Relaxed crystal structures

Th2IrN2 (I4/mmm), relaxed in r2SCAN:
{"group": "I4/mmm", "cell": {"a": 3.937, "c": 12.638}, "sites": [["Th", "4e", 0, 0, 0.3473], ["Ir", "2a", 0, 0, 0], ["N", "4d", 0, 0.5, 0.25]]}

ThOs2B2 (I4/mmm), relaxed in r2SCAN:
{"group": "I4/mmm", "cell": {"a": 3.986, "c": 9.675}, "sites": [["Th", "2a", 0, 0, 0], ["Os", "4d", 0, 0.5, 0.25], ["B", "4e", 0, 0, 0.3331]]}

ThIr2Si2 (I4/mmm), relaxed in r2SCAN:
{"group": "I4/mmm", "cell": {"a": 4.217, "c": 10.013}, "sites": [["Th", "2a", 0, 0, 0], ["Si", "4d", 0, 0.5, 0.25], ["Ir", "4e", 0, 0, 0.367]]}
